Relaxed structures: P63/mmc Tb(0001) on Pm-3m MgPd(110)

5 cells of Tb(0001) on 4 of MgPd(110), with [1-100] along [001]; the film is strained by −0.2% and −2.2% in the plane and +1.0% along its normal. The learned potential PET-MAD placed the film on the substrate, for up to three pairs of terminations. DFT then relaxed up to 6 Å on each side of the interface, with the rest of the substrate held and the rest of the film rigid, and the same atoms of each slab alone.

The interface (Mg24Pd24Tb25), relaxed in r2SCAN+rVV10:
73
Lattice="-6.2844 0 0 -3.1422 -8.8875 0 0 0 38.4" pbc="T T F"
Mg -6.285 -6.664 6.558
Mg -3.143 -6.664 6.558
Mg -6.285 -2.22 6.558
Mg -3.143 -2.22 6.558
Pd -7.855 -8.887 6.787
Pd -4.713 -8.887 6.787
Pd -4.713 -4.443 6.787
Pd -1.571 -4.443 6.787
Pd -7.855 -6.667 8.848
Pd -4.713 -6.667 8.848
Pd -4.713 -2.223 8.848
Pd -1.571 -2.223 8.848
Mg -6.284 -4.445 8.883
Mg -3.142 -4.445 8.883
Mg -3.142 -0.001 8.883
Mg 0 -0.001 8.883
Mg -6.284 -6.666 11.067
Mg -3.142 -6.666 11.067
Pd -4.713 -4.444 11.067
Pd -1.571 -4.444 11.067
Mg -6.284 -2.222 11.067
Mg -3.142 -2.222 11.067
Pd -4.713 0 11.067
Pd -1.571 0 11.067
Mg -3.141 -8.885 13.248
Mg -6.284 -8.885 13.272
Pd -7.861 -6.664 13.315
Pd -4.706 -6.661 13.312
Mg -6.285 -4.445 13.269
Mg -3.141 -4.438 13.267
Pd -4.718 -2.219 13.313
Pd -1.564 -2.221 13.313
Pd -7.886 -8.882 15.421
Pd -4.684 -8.881 15.413
Pd -4.711 -4.436 15.433
Pd -1.575 -4.441 15.44
Mg -3.141 -6.671 15.616
Mg -6.274 -6.648 15.588
Mg -6.281 -2.203 15.612
Mg -3.135 -2.23 15.589
Mg -3.157 0 17.513
Mg -3.161 -4.552 17.627
Mg -6.295 -4.322 17.61
Mg -3.149 -8.87 17.686
Pd -4.809 -6.681 18.129
Pd -7.72 -6.632 18.064
Pd -4.594 -2.237 18.063
Pd -1.649 -2.192 18.115
Tb -2.975 -6.99 20.391
Tb -6.123 -1.803 20.394
Tb -6.102 -8.825 20.506
Tb -6.107 -5.387 20.469
Tb -2.974 -3.388 20.462
Tb -4.019 -8.817 23.25
Tb -7.169 -7.045 23.315
Tb -4.026 -5.252 23.271
Tb -7.17 -3.494 23.276
Tb -4.027 -1.702 23.304
Tb -6.074 -8.833 26.081
Tb -2.932 -7.056 26.081
Tb -6.074 -5.278 26.081
Tb -2.932 -3.501 26.081
Tb -6.074 -1.723 26.081
Tb -3.996 -8.834 28.968
Tb -7.138 -7.057 28.968
Tb -3.996 -5.279 28.968
Tb -7.138 -3.502 28.968
Tb -3.996 -1.724 28.968
Tb -6.066 -8.846 31.73
Tb -2.924 -7.068 31.73
Tb -6.066 -5.291 31.73
Tb -2.924 -3.513 31.73
Tb -6.066 -1.736 31.73

The strained slab of P63/mmc Tb(0001) alone (Tb25), relaxed in r2SCAN+rVV10:
25
Lattice="-6.2844 0 0 -3.1422 -8.8875 0 0 0 25.6" pbc="T T F"
Tb -6.094 -8.831 7.152
Tb -2.952 -7.053 7.152
Tb -6.094 -5.276 7.152
Tb -2.952 -3.498 7.152
Tb -6.094 -1.721 7.152
Tb -4.024 -8.82 9.914
Tb -7.166 -7.043 9.914
Tb -4.024 -5.265 9.914
Tb -7.166 -3.488 9.914
Tb -4.024 -1.71 9.914
Tb -6.102 -8.819 12.8
Tb -2.96 -7.042 12.8
Tb -6.102 -5.264 12.8
Tb -2.96 -3.487 12.8
Tb -6.102 -1.709 12.8
Tb -4.024 -8.82 15.687
Tb -7.166 -7.043 15.687
Tb -4.024 -5.265 15.687
Tb -7.166 -3.488 15.687
Tb -4.024 -1.71 15.687
Tb -6.094 -8.832 18.448
Tb -2.952 -7.054 18.448
Tb -6.094 -5.277 18.448
Tb -2.952 -3.499 18.448
Tb -6.094 -1.722 18.448
